Relaxed structures from a DFT study of the asymmetric 8.9° tilt grain boundary about [111], (0 1 -1)/(1 5 -6) in fcc Ir

They can include metastable forms and reference structures, such as a clean host or a free molecule. Learned potentials proposed many of the starting structures, and made any amorphous part.

A form of the boundary (Ir395), relaxed in r2SCAN:
395
Lattice="6.6597 0 -0.0001 2.2199 17.3731 0.0006 2.2197 2.4874 49.0144" pbc="T T T"
Ir 2.222 0.791 0.013
Ir 6.665 2.37 0.036
Ir 4.445 3.947 0.046
Ir 2.225 5.527 0.04
Ir 6.662 7.106 0.025
Ir 4.44 8.687 0
Ir 6.655 9.472 1.347
Ir 4.434 11.052 1.321
Ir 2.214 12.633 1.308
Ir 6.657 14.217 1.316
Ir 4.443 15.798 1.329
Ir 4.445 1.582 1.381
Ir 2.226 3.16 1.396
Ir 6.664 4.737 1.404
Ir 4.44 6.313 1.393
Ir 2.217 7.892 1.369
Ir 8.883 17.379 1.351
Ir 2.229 0.803 2.745
Ir 6.656 7.102 2.745
Ir 4.432 8.677 2.718
Ir 2.212 10.256 2.685
Ir 6.652 11.84 2.668
Ir 4.436 13.423 2.657
Ir 2.222 15.009 2.666
Ir 6.667 16.593 2.72
Ir 6.669 2.38 2.762
Ir 4.446 3.952 2.771
Ir 2.221 5.526 2.762
Ir 4.427 11.042 4.026
Ir 2.21 12.626 4.002
Ir 6.655 14.211 4.02
Ir 4.443 15.801 4.033
Ir 4.456 1.597 4.106
Ir 2.232 3.176 4.13
Ir 6.665 4.744 4.134
Ir 4.439 6.31 4.121
Ir 2.212 7.882 4.093
Ir 6.648 9.46 4.063
Ir 8.89 17.39 4.061
Ir 4.429 13.416 5.331
Ir 2.218 15.011 5.33
Ir 2.24 0.816 5.446
Ir 4.425 8.662 5.44
Ir 2.203 10.243 5.39
Ir 6.643 11.826 5.357
Ir 6.666 16.604 5.41
Ir 6.683 2.393 5.491
Ir 4.457 3.958 5.509
Ir 2.226 5.529 5.499
Ir 6.652 7.094 5.48
Ir 4.42 11.029 6.718
Ir 2.197 12.622 6.673
Ir 6.646 14.221 6.697
Ir 4.444 15.812 6.729
Ir 4.469 1.614 6.848
Ir 2.21 7.865 6.827
Ir 6.643 9.45 6.778
Ir 8.902 17.407 6.775
Ir 2.249 3.19 6.869
Ir 6.674 4.753 6.887
Ir 4.439 6.299 6.877
Ir 6.641 11.834 8.034
Ir 4.418 13.409 7.981
Ir 8.857 15.019 7.967
Ir 2.199 10.235 8.091
Ir 6.646 16.61 8.105
Ir 2.253 0.82 8.182
Ir 6.706 2.413 8.23
Ir 4.424 8.648 8.174
Ir 4.465 3.971 8.283
Ir 2.22 5.527 8.287
Ir 6.652 7.082 8.253
Ir 2.186 12.642 9.319
Ir 4.422 11.043 9.383
Ir 6.62 14.228 9.382
Ir 4.44 15.779 9.384
Ir 8.874 17.408 9.42
Ir 4.518 1.592 9.537
Ir 6.642 9.469 9.483
Ir 2.239 3.192 9.586
Ir 2.21 7.882 9.576
Ir 4.436 6.286 9.685
Ir 6.664 4.705 9.76
Ir 8.801 14.983 10.534
Ir 4.426 13.43 10.596
Ir 6.639 11.889 10.687
Ir 2.203 10.306 10.771
Ir 4.429 8.725 10.887
Ir 6.659 7.14 11.006
Ir 2.225 5.525 11.137
Ir 6.841 2.335 11.223
Ir 4.465 3.936 11.239
Ir 2.84 1.516 11.43
Ir 3.637 16.986 11.595
Ir 7.375 17.363 11.567
Ir 5.754 15.536 11.703
Ir 2.174 12.742 11.924
Ir 4.428 11.185 12.05
Ir 6.633 9.627 12.176
Ir 2.204 8.066 12.311
Ir 4.436 6.465 12.439
Ir 6.655 4.883 12.593
Ir 8.785 15.183 12.94
Ir 2.209 3.423 13.01
Ir 4.415 13.646 13.126
Ir 4.494 1.868 13.322
Ir 6.632 12.121 13.275
Ir 2.196 10.547 13.451
Ir 4.424 8.984 13.599
Ir 8.86 17.731 13.685
Ir 6.648 7.436 13.753
Ir 2.212 5.922 13.942
Ir 4.434 16.151 13.96
Ir 4.459 4.397 14.19
Ir 6.609 14.627 14.208
Ir 6.69 2.88 14.512
Ir 8.835 13.08 14.514
Ir 4.41 11.513 14.709
Ir 2.236 1.332 14.781
Ir 6.632 9.967 14.868
Ir 2.202 8.421 15.055
Ir 6.63 17.166 15.105
Ir 4.43 6.886 15.241
Ir 6.664 5.378 15.463
Ir 8.843 15.633 15.479
Ir 2.237 3.855 15.714
Ir 4.405 14.058 15.718
Ir 6.628 12.511 15.917
Ir 4.458 2.318 15.982
Ir 2.188 10.953 16.129
Ir 4.41 9.405 16.316
Ir 8.894 18.158 16.298
Ir 6.641 7.881 16.507
Ir 4.431 16.602 16.592
Ir 2.215 6.343 16.732
Ir 6.635 15.055 16.868
Ir 4.445 4.814 16.962
Ir 8.846 13.504 17.141
Ir 6.672 3.29 17.224
Ir 4.411 11.948 17.358
Ir 2.23 1.756 17.501
Ir 6.634 10.402 17.559
Ir 2.201 8.848 17.773
Ir 6.658 17.588 17.779
Ir 4.431 7.316 17.985
Ir 8.869 16.043 18.101
Ir 6.659 5.792 18.211
Ir 4.422 14.488 18.348
Ir 2.227 4.26 18.452
Ir 6.636 12.934 18.578
Ir 4.45 2.725 18.715
Ir 2.197 11.385 18.802
Ir 6.663 1.187 19
Ir 4.42 9.838 19.013
Ir 6.646 8.301 19.23
Ir 4.437 17.017 19.267
Ir 2.215 6.762 19.457
Ir 6.65 15.469 19.525
Ir 4.44 5.226 19.689
Ir 8.864 13.924 19.793
Ir 6.666 3.695 19.933
Ir 4.423 12.376 20.023
Ir 2.227 2.162 20.188
Ir 6.644 10.827 20.245
Ir 2.206 9.283 20.471
Ir 6.663 17.994 20.455
Ir 4.431 7.742 20.695
Ir 8.878 16.457 20.745
Ir 6.657 6.205 20.925
Ir 4.433 14.911 21
Ir 2.222 4.672 21.171
Ir 6.647 13.364 21.24
Ir 4.444 3.135 21.424
Ir 8.866 11.816 21.474
Ir 6.663 1.603 21.688
Ir 4.428 10.272 21.699
Ir 6.652 8.729 21.928
Ir 4.441 17.435 21.949
Ir 2.217 7.187 22.16
Ir 6.655 15.893 22.207
Ir 4.441 5.65 22.397
Ir 8.871 14.349 22.461
Ir 6.663 4.114 22.645
Ir 4.43 12.804 22.699
Ir 2.223 2.575 22.896
Ir 6.651 11.258 22.93
Ir 2.215 9.714 23.163
Ir 6.66 18.41 23.157
Ir 4.439 8.172 23.393
Ir 8.875 16.872 23.421
Ir 6.661 6.631 23.629
Ir 4.435 15.331 23.674
Ir 2.223 5.091 23.869
Ir 6.654 13.789 23.919
Ir 4.442 3.552 24.117
Ir 8.875 12.246 24.159
Ir 6.661 2.015 24.376
Ir 4.438 10.702 24.392
Ir 6.661 9.16 24.622
Ir 4.438 17.847 24.638
Ir 2.224 7.616 24.855
Ir 6.657 16.311 24.897
Ir 4.445 6.073 25.096
Ir 8.875 14.771 25.145
Ir 6.664 4.531 25.34
Ir 4.438 13.231 25.386
Ir 2.223 2.99 25.593
Ir 6.66 11.69 25.621
Ir 4.439 1.452 25.857
Ir 8.884 10.148 25.851
Ir 4.448 8.604 26.084
Ir 8.876 17.287 26.118
Ir 6.669 7.058 26.316
Ir 4.436 15.748 26.369
Ir 2.228 5.513 26.553
Ir 6.658 14.212 26.617
Ir 4.444 3.969 26.807
Ir 8.882 12.675 26.854
Ir 6.658 2.427 27.065
Ir 4.447 11.133 27.087
Ir 6.671 9.59 27.315
Ir 4.436 18.259 27.326
Ir 2.233 8.046 27.54
Ir 6.655 16.727 27.59
Ir 4.452 6.498 27.775
Ir 8.877 15.19 27.844
Ir 6.666 4.951 28.015
Ir 4.442 13.657 28.089
Ir 2.22 3.405 28.269
Ir 6.668 12.12 28.319
Ir 8.893 10.58 28.543
Ir 4.436 1.868 28.56
Ir 4.455 9.035 28.77
Ir 8.872 17.7 28.827
Ir 6.676 7.486 28.992
Ir 4.433 16.167 29.081
Ir 2.235 5.938 29.222
Ir 6.659 14.636 29.325
Ir 4.449 4.393 29.49
Ir 8.884 13.1 29.557
Ir 6.662 2.845 29.748
Ir 4.453 11.561 29.784
Ir 6.679 10.024 30.001
Ir 4.435 18.675 30.015
Ir 8.902 8.477 30.212
Ir 6.649 17.137 30.3
Ir 4.463 6.928 30.436
Ir 8.872 15.602 30.562
Ir 6.677 5.375 30.667
Ir 4.44 14.071 30.803
Ir 2.23 3.819 30.914
Ir 6.668 12.546 31.029
Ir 4.441 2.274 31.235
Ir 8.897 11.014 31.241
Ir 4.465 9.46 31.456
Ir 8.868 18.106 31.514
Ir 6.688 7.915 31.657
Ir 4.427 16.572 31.79
Ir 2.253 6.358 31.873
Ir 4.464 4.807 32.146
Ir 6.654 15.048 32.052
Ir 8.884 13.519 32.283
Ir 6.668 3.26 32.423
Ir 4.458 11.982 32.507
Ir 2.205 1.705 32.716
Ir 6.689 10.457 32.698
Ir 8.911 8.909 32.885
Ir 6.641 17.545 33.032
Ir 4.471 7.351 33.097
Ir 6.694 5.804 33.297
Ir 8.862 16.007 33.301
Ir 2.256 4.23 33.536
Ir 4.435 14.484 33.551
Ir 6.669 12.977 33.773
Ir 4.469 2.696 33.909
Ir 8.897 11.441 33.96
Ir 4.466 9.895 34.146
Ir 8.863 18.53 34.233
Ir 6.689 8.349 34.305
Ir 2.264 6.783 34.5
Ir 4.409 16.982 34.502
Ir 4.49 5.235 34.807
Ir 6.64 15.465 34.825
Ir 6.664 3.711 35.054
Ir 8.887 13.94 35.073
Ir 2.239 2.131 35.329
Ir 4.451 12.426 35.261
Ir 6.675 10.878 35.416
Ir 8.903 9.315 35.563
Ir 4.467 7.741 35.74
Ir 6.605 17.995 35.693
Ir 6.684 6.216 35.888
Ir 8.89 16.44 36.005
Ir 2.314 4.679 36.074
Ir 4.443 14.979 36.422
Ir 6.663 13.397 36.575
Ir 8.894 11.796 36.704
Ir 4.465 10.235 36.838
Ir 6.671 8.677 36.964
Ir 8.924 7.12 37.091
Ir 5.345 4.326 37.311
Ir 3.724 2.499 37.447
Ir 7.462 2.877 37.419
Ir 8.259 18.346 37.585
Ir 6.634 15.927 37.776
Ir 4.258 17.527 37.792
Ir 8.874 14.337 37.877
Ir 4.44 12.722 38.008
Ir 6.67 11.138 38.127
Ir 8.896 9.556 38.244
Ir 4.46 7.974 38.327
Ir 6.673 6.432 38.418
Ir 2.298 4.879 38.48
Ir 6.662 13.576 39.329
Ir 4.435 15.157 39.255
Ir 8.889 11.981 39.438
Ir 8.86 16.67 39.428
Ir 4.456 10.393 39.531
Ir 6.58 18.271 39.477
Ir 2.225 2.454 39.594
Ir 6.659 4.083 39.631
Ir 4.479 5.634 39.632
Ir 6.677 8.819 39.632
Ir 8.913 7.22 39.696
Ir 8.879 14.335 40.727
Ir 6.634 15.891 40.732
Ir 6.675 11.214 40.84
Ir 4.447 12.78 40.762
Ir 4.393 17.449 40.785
Ir 8.846 19.042 40.833
Ir 4.453 3.252 40.91
Ir 8.899 9.627 40.924
Ir 2.242 4.843 41.047
Ir 6.681 6.453 41.033
Ir 4.458 8.028 40.981
Ir 6.66 13.563 42.137
Ir 4.424 15.109 42.127
Ir 8.85 16.672 42.145
Ir 2.196 2.456 42.239
Ir 4.455 10.412 42.236
Ir 8.889 11.997 42.188
Ir 6.63 18.248 42.166
Ir 6.655 4.05 42.286
Ir 4.453 5.641 42.317
Ir 8.902 7.24 42.341
Ir 6.678 8.833 42.297
Ir 4.447 12.768 43.534
Ir 8.873 14.334 43.516
Ir 6.642 15.904 43.505
Ir 4.415 17.47 43.524
Ir 4.433 3.258 43.605
Ir 8.895 9.619 43.624
Ir 6.674 11.2 43.575
Ir 8.859 19.046 43.569
Ir 8.881 4.851 43.685
Ir 6.67 6.446 43.683
Ir 4.456 8.036 43.658
Ir 8.887 11.981 44.921
Ir 6.66 13.552 44.894
Ir 4.434 15.118 44.88
Ir 8.866 16.686 44.885
Ir 6.643 18.265 44.908
Ir 2.209 2.472 44.953
Ir 6.656 4.061 44.981
Ir 4.444 5.651 44.995
Ir 8.889 7.236 45.013
Ir 6.672 8.821 44.988
Ir 4.45 10.402 44.952
Ir 6.653 15.911 46.243
Ir 4.432 3.269 46.295
Ir 8.877 4.853 46.349
Ir 4.447 8.022 46.347
Ir 8.887 9.606 46.33
Ir 6.667 11.185 46.296
Ir 4.443 12.76 46.269
Ir 8.877 14.336 46.253
Ir 4.429 17.482 46.252
Ir 8.87 19.059 46.269
Ir 6.663 6.439 46.357
Ir 8.881 11.97 47.646
Ir 6.659 13.549 47.621
Ir 4.435 15.125 47.61
Ir 8.873 16.702 47.618
Ir 6.654 18.281 47.634
Ir 2.216 2.483 47.663
Ir 6.656 4.065 47.686
Ir 4.442 5.645 47.698
Ir 8.884 7.229 47.706
Ir 6.664 8.81 47.693
Ir 4.444 10.39 47.667
Ir 4.437 12.756 48.989
Ir 8.874 14.335 48.974
Ir 6.654 15.915 48.968
Ir 4.434 17.492 48.978
Ir 8.877 19.071 49.001

A form of the boundary (Ir395), relaxed in r2SCAN:
395
Lattice="6.6597 0 0.001 2.2199 17.3731 0.005 2.2426 2.5181 49.0209" pbc="T T T"
Ir 2.222 0.791 0.024
Ir 6.662 7.107 0.029
Ir 4.44 8.687 0
Ir 6.663 2.37 0.057
Ir 4.444 3.949 0.068
Ir 2.223 5.527 0.055
Ir 6.655 9.47 1.345
Ir 4.436 11.052 1.313
Ir 2.215 12.632 1.29
Ir 6.659 14.216 1.288
Ir 4.443 15.797 1.306
Ir 4.446 1.586 1.401
Ir 2.224 3.161 1.421
Ir 6.661 4.738 1.421
Ir 4.439 6.313 1.401
Ir 2.217 7.891 1.373
Ir 8.884 17.381 1.358
Ir 4.437 13.422 2.634
Ir 2.224 15.009 2.642
Ir 4.431 8.673 2.719
Ir 2.214 10.254 2.683
Ir 6.654 11.836 2.654
Ir 6.67 16.598 2.707
Ir 2.231 0.81 2.758
Ir 6.667 2.384 2.785
Ir 4.441 3.954 2.79
Ir 2.218 5.526 2.775
Ir 6.654 7.1 2.751
Ir 4.431 11.038 4.018
Ir 2.211 12.621 3.983
Ir 6.659 14.211 3.968
Ir 4.445 15.8 3.989
Ir 4.454 1.608 4.137
Ir 4.436 6.308 4.134
Ir 2.21 7.877 4.104
Ir 6.649 9.455 4.062
Ir 8.894 17.398 4.078
Ir 2.229 3.18 4.162
Ir 6.661 4.744 4.151
Ir 6.646 11.823 5.34
Ir 4.432 13.416 5.303
Ir 2.22 15.007 5.299
Ir 4.427 8.653 5.445
Ir 2.21 10.24 5.39
Ir 6.673 16.617 5.394
Ir 2.239 0.831 5.474
Ir 6.675 2.401 5.521
Ir 4.447 3.966 5.536
Ir 2.216 5.524 5.523
Ir 6.65 7.086 5.491
Ir 2.211 12.62 6.648
Ir 6.662 14.223 6.618
Ir 4.458 15.81 6.641
Ir 4.429 11.028 6.708
Ir 2.209 7.864 6.841
Ir 6.648 9.443 6.785
Ir 8.901 17.432 6.8
Ir 4.456 1.63 6.899
Ir 2.235 3.193 6.922
Ir 6.655 4.745 6.926
Ir 4.431 6.297 6.902
Ir 4.441 13.428 7.943
Ir 8.857 15.031 7.925
Ir 6.656 11.83 8.007
Ir 2.212 10.247 8.089
Ir 6.661 16.623 8.103
Ir 4.428 8.66 8.178
Ir 2.235 0.844 8.253
Ir 6.675 2.409 8.28
Ir 2.213 5.505 8.335
Ir 6.654 7.079 8.261
Ir 4.446 3.955 8.36
Ir 6.658 14.225 9.223
Ir 4.394 15.786 9.206
Ir 2.223 12.653 9.291
Ir 4.438 11.068 9.382
Ir 6.654 9.492 9.488
Ir 8.877 17.427 9.529
Ir 2.212 7.904 9.582
Ir 4.464 1.583 9.655
Ir 2.197 3.144 9.734
Ir 4.434 6.306 9.695
Ir 6.657 4.716 9.784
Ir 8.884 15.037 10.496
Ir 4.446 13.495 10.565
Ir 6.657 11.927 10.664
Ir 2.223 10.34 10.771
Ir 4.436 8.759 10.888
Ir 6.659 7.173 11.007
Ir 2.212 5.546 11.136
Ir 4.451 3.963 11.252
Ir 6.619 2.081 11.383
Ir 2.583 1.167 11.47
Ir 7.196 17.14 11.586
Ir 4.743 16.04 11.656
Ir 6.687 14.415 11.787
Ir 2.223 12.785 11.921
Ir 4.453 11.217 12.047
Ir 6.66 9.656 12.174
Ir 2.213 8.097 12.309
Ir 4.436 6.502 12.441
Ir 6.657 4.921 12.598
Ir 2.197 3.384 12.893
Ir 8.887 15.256 12.96
Ir 4.445 13.722 13.144
Ir 4.463 1.864 13.207
Ir 6.655 12.163 13.299
Ir 2.22 10.583 13.449
Ir 4.434 9.022 13.596
Ir 8.882 17.761 13.569
Ir 6.656 7.468 13.751
Ir 2.214 5.916 13.914
Ir 4.45 4.394 14.128
Ir 4.397 16.202 14.122
Ir 6.659 14.668 14.35
Ir 6.679 2.892 14.456
Ir 8.881 13.109 14.536
Ir 2.238 1.359 14.721
Ir 4.434 11.544 14.706
Ir 6.65 9.987 14.862
Ir 2.212 8.442 15.044
Ir 6.663 17.195 15.098
Ir 4.433 6.902 15.224
Ir 6.659 5.388 15.437
Ir 8.859 15.665 15.509
Ir 2.239 3.87 15.68
Ir 4.44 14.096 15.748
Ir 4.461 2.344 15.939
Ir 6.653 12.526 15.943
Ir 2.209 10.975 16.127
Ir 4.427 9.423 16.311
Ir 8.906 18.192 16.274
Ir 6.653 7.889 16.508
Ir 2.222 6.361 16.716
Ir 4.461 16.637 16.663
Ir 4.452 4.837 16.943
Ir 6.665 15.089 16.933
Ir 6.68 3.311 17.195
Ir 8.872 13.52 17.163
Ir 4.431 11.963 17.365
Ir 2.246 1.785 17.476
Ir 6.65 10.417 17.559
Ir 2.212 8.867 17.767
Ir 6.68 17.619 17.79
Ir 4.442 7.336 17.977
Ir 8.887 16.065 18.122
Ir 6.669 5.81 18.201
Ir 2.237 4.281 18.431
Ir 4.438 14.512 18.37
Ir 6.653 12.955 18.592
Ir 4.463 2.751 18.689
Ir 2.217 11.404 18.804
Ir 6.682 1.216 18.979
Ir 4.435 9.853 19.015
Ir 6.659 8.317 19.23
Ir 4.454 17.044 19.301
Ir 2.226 6.782 19.451
Ir 6.667 15.496 19.567
Ir 4.451 5.249 19.679
Ir 8.878 13.946 19.81
Ir 6.678 3.719 19.919
Ir 4.439 12.395 20.03
Ir 2.243 2.187 20.178
Ir 6.658 10.846 20.248
Ir 2.22 9.302 20.47
Ir 6.682 18.023 20.461
Ir 4.445 7.762 20.694
Ir 8.895 16.482 20.761
Ir 6.67 6.225 20.922
Ir 4.448 14.934 21.018
Ir 2.236 4.691 21.158
Ir 6.663 13.384 21.252
Ir 4.46 3.157 21.41
Ir 8.882 11.836 21.478
Ir 6.68 1.625 21.679
Ir 4.443 10.29 21.704
Ir 6.666 8.749 21.93
Ir 4.457 17.459 21.963
Ir 2.23 7.207 22.157
Ir 6.672 15.917 22.226
Ir 4.455 5.67 22.39
Ir 8.887 14.37 22.476
Ir 6.678 4.134 22.634
Ir 4.446 12.824 22.706
Ir 2.239 2.598 22.89
Ir 6.667 11.279 22.935
Ir 2.23 9.735 23.165
Ir 6.677 18.434 23.161
Ir 4.453 8.192 23.393
Ir 8.892 16.895 23.434
Ir 6.676 6.651 23.626
Ir 4.45 15.354 23.691
Ir 2.239 5.111 23.862
Ir 6.669 13.811 23.932
Ir 4.458 3.572 24.11
Ir 8.89 12.268 24.165
Ir 6.676 2.035 24.374
Ir 4.453 10.724 24.396
Ir 6.676 9.181 24.624
Ir 4.453 17.87 24.646
Ir 2.239 7.636 24.855
Ir 6.671 16.333 24.909
Ir 4.461 6.094 25.088
Ir 8.891 14.793 25.158
Ir 6.679 4.551 25.329
Ir 4.453 13.253 25.394
Ir 2.238 3.009 25.586
Ir 6.676 11.712 25.627
Ir 4.453 1.47 25.859
Ir 8.899 10.17 25.855
Ir 4.463 8.625 26.085
Ir 8.89 17.306 26.13
Ir 6.683 7.08 26.314
Ir 4.451 15.77 26.386
Ir 2.242 5.534 26.544
Ir 6.674 14.235 26.63
Ir 4.458 3.988 26.793
Ir 8.899 12.697 26.862
Ir 6.672 2.446 27.056
Ir 4.463 11.156 27.09
Ir 6.686 9.614 27.316
Ir 4.449 18.279 27.34
Ir 2.247 8.069 27.542
Ir 6.669 16.747 27.609
Ir 4.466 6.52 27.767
Ir 8.893 15.213 27.861
Ir 6.681 4.971 28.002
Ir 4.459 13.68 28.098
Ir 2.234 3.423 28.259
Ir 6.684 12.142 28.326
Ir 8.909 10.603 28.55
Ir 4.448 1.882 28.559
Ir 4.471 9.059 28.772
Ir 8.887 17.718 28.842
Ir 6.69 7.509 28.99
Ir 4.451 16.186 29.101
Ir 2.251 5.959 29.21
Ir 6.678 14.655 29.341
Ir 4.462 4.408 29.453
Ir 8.903 13.122 29.568
Ir 6.675 2.861 29.719
Ir 4.47 11.588 29.79
Ir 6.694 10.052 30.005
Ir 4.447 18.688 30.041
Ir 8.912 8.501 30.216
Ir 6.666 17.153 30.331
Ir 4.476 6.949 30.428
Ir 6.692 5.393 30.65
Ir 8.893 15.623 30.589
Ir 4.46 14.095 30.819
Ir 2.242 3.84 30.898
Ir 6.687 12.569 31.043
Ir 4.449 2.285 31.229
Ir 8.917 11.038 31.253
Ir 4.479 9.487 31.461
Ir 8.883 18.12 31.544
Ir 6.699 7.942 31.654
Ir 4.449 16.594 31.825
Ir 2.257 6.384 31.857
Ir 4.464 4.816 32.087
Ir 6.677 15.068 32.076
Ir 8.907 13.544 32.303
Ir 6.668 3.267 32.356
Ir 4.476 12.015 32.512
Ir 2.223 1.713 32.746
Ir 6.703 10.481 32.708
Ir 8.92 8.93 32.892
Ir 4.476 7.379 33.077
Ir 6.668 17.561 33.081
Ir 6.69 5.809 33.272
Ir 8.89 16.034 33.34
Ir 2.27 4.24 33.511
Ir 4.47 14.517 33.583
Ir 6.696 13.002 33.796
Ir 4.466 2.709 33.921
Ir 8.917 11.463 33.976
Ir 4.479 9.917 34.158
Ir 6.695 8.361 34.314
Ir 8.891 18.545 34.299
Ir 2.249 6.796 34.484
Ir 4.45 17.012 34.563
Ir 4.471 5.237 34.67
Ir 6.732 3.703 34.898
Ir 6.68 15.511 34.891
Ir 8.915 13.988 35.106
Ir 4.473 12.437 35.269
Ir 6.695 10.883 35.424
Ir 2.248 2.143 35.451
Ir 8.909 9.321 35.571
Ir 4.474 7.742 35.721
Ir 6.666 18.041 35.813
Ir 6.684 6.183 35.876
Ir 2.243 4.648 36.06
Ir 8.933 16.521 36.127
Ir 4.472 14.983 36.422
Ir 6.694 13.402 36.579
Ir 8.917 11.808 36.71
Ir 4.469 10.249 36.846
Ir 6.676 8.688 36.973
Ir 8.907 7.119 37.099
Ir 4.442 5.489 37.233
Ir 3.933 2.764 37.434
Ir 6.386 3.864 37.364
Ir 8.546 18.737 37.55
Ir 4.51 17.824 37.637
Ir 6.678 15.941 37.768
Ir 8.917 14.359 37.884
Ir 4.47 12.731 38.013
Ir 6.693 11.146 38.132
Ir 8.906 9.565 38.249
Ir 4.472 7.977 38.356
Ir 2.245 4.868 38.524
Ir 6.683 6.409 38.455
Ir 4.473 15.189 39.235
Ir 6.695 13.598 39.325
Ir 8.932 16.76 39.286
Ir 8.917 12 39.438
Ir 6.665 18.322 39.365
Ir 2.252 2.477 39.491
Ir 4.475 10.413 39.532
Ir 6.691 8.837 39.638
Ir 8.906 7.252 39.729
Ir 6.736 4.118 39.814
Ir 4.471 5.679 39.797
Ir 8.916 14.399 40.685
Ir 6.683 15.949 40.66
Ir 4.454 17.496 40.74
Ir 6.701 11.244 40.842
Ir 4.475 12.825 40.759
Ir 8.894 19.061 40.767
Ir 4.468 3.282 40.917
Ir 8.917 9.657 40.93
Ir 4.473 8.075 41.012
Ir 2.272 4.873 41.095
Ir 6.688 6.477 41.077
Ir 6.698 13.608 42.118
Ir 4.474 15.16 42.094
Ir 8.894 16.712 42.098
Ir 6.673 18.274 42.121
Ir 2.228 2.472 42.22
Ir 4.481 10.462 42.235
Ir 8.92 12.04 42.179
Ir 6.7 8.876 42.312
Ir 6.671 4.094 42.379
Ir 4.467 5.682 42.402
Ir 8.918 7.284 42.372
Ir 4.479 12.818 43.528
Ir 8.913 14.38 43.497
Ir 6.682 15.939 43.484
Ir 4.455 17.504 43.499
Ir 8.89 19.073 43.546
Ir 4.456 3.288 43.626
Ir 8.919 9.664 43.63
Ir 6.702 11.251 43.575
Ir 8.909 4.897 43.721
Ir 6.697 6.489 43.717
Ir 4.483 8.081 43.679
Ir 2.235 2.507 44.942
Ir 8.92 12.028 44.916
Ir 6.693 13.597 44.886
Ir 4.468 15.16 44.868
Ir 8.9 16.725 44.858
Ir 6.675 18.297 44.883
Ir 6.685 4.105 45.03
Ir 8.918 7.283 45.037
Ir 6.698 8.867 45.002
Ir 4.48 10.449 44.958
Ir 4.47 5.694 45.052
Ir 8.912 14.379 46.244
Ir 6.688 15.95 46.23
Ir 4.462 17.52 46.235
Ir 4.459 3.307 46.313
Ir 8.915 9.651 46.337
Ir 6.698 11.231 46.3
Ir 4.475 12.804 46.269
Ir 8.898 19.095 46.262
Ir 8.905 4.895 46.377
Ir 6.692 6.483 46.386
Ir 4.475 8.068 46.366
Ir 8.912 12.014 47.646
Ir 6.691 13.591 47.619
Ir 4.468 15.167 47.599
Ir 8.905 16.743 47.599
Ir 6.683 18.319 47.619
Ir 2.245 2.523 47.662
Ir 6.686 4.108 47.714
Ir 4.471 5.689 47.732
Ir 8.914 7.272 47.73
Ir 6.694 8.853 47.707
Ir 4.474 10.434 47.675
Ir 4.467 12.798 48.991
Ir 8.906 14.377 48.965
Ir 6.685 15.956 48.952
Ir 4.466 17.535 48.963
Ir 8.908 19.113 48.996
